Relaxed surfaces of LaMg (Pm-3m)

Miller indices refer to the conventional cell with roughly a = 4.0 Å. A slab's termination, or an adsorbate's site, needn't be the most stable one. Unless it was free, the lattice is the bulk crystal's, which may come from another functional.

A (210) slab (18 La and 18 Mg atoms), relaxed in r2SCAN:
36
Lattice="3.9799 0 0 0 17.7987 0 0 0 31.6588" pbc="T T F"
Mg 1.99 16.516 7.892
La 0 1.502 8.928
La 0 10.729 9.03
Mg 1.99 13.552 9.443
Mg 1.99 4.367 9.509
La 0 7.16 10.543
La 0 16.134 10.571
Mg 1.99 9.728 11.542
Mg 1.99 0.94 11.573
La 0 12.468 12.138
La 0 3.642 12.163
Mg 1.99 6.287 13.157
Mg 1.99 15.094 13.182
La 0 8.89 14.166
La 0 17.765 14.175
Mg 1.99 2.701 14.806
Mg 1.99 11.627 14.799
La 0 5.34 15.829
La 0 14.239 15.829
Mg 1.99 7.979 16.853
Mg 1.99 16.851 16.859
La 0 1.79 17.493
La 0 10.713 17.484
Mg 1.99 4.392 18.501
Mg 1.99 13.384 18.477
La 0 7.038 19.496
La 0 16.01 19.521
Mg 1.99 0.951 20.117
Mg 1.99 9.739 20.086
La 0 3.519 21.115
La 0 12.344 21.088
Mg 1.99 6.312 22.15
Mg 1.99 14.926 22.216
La 0 17.749 22.629
La 0 9.178 22.731
Mg 1.99 11.962 23.767
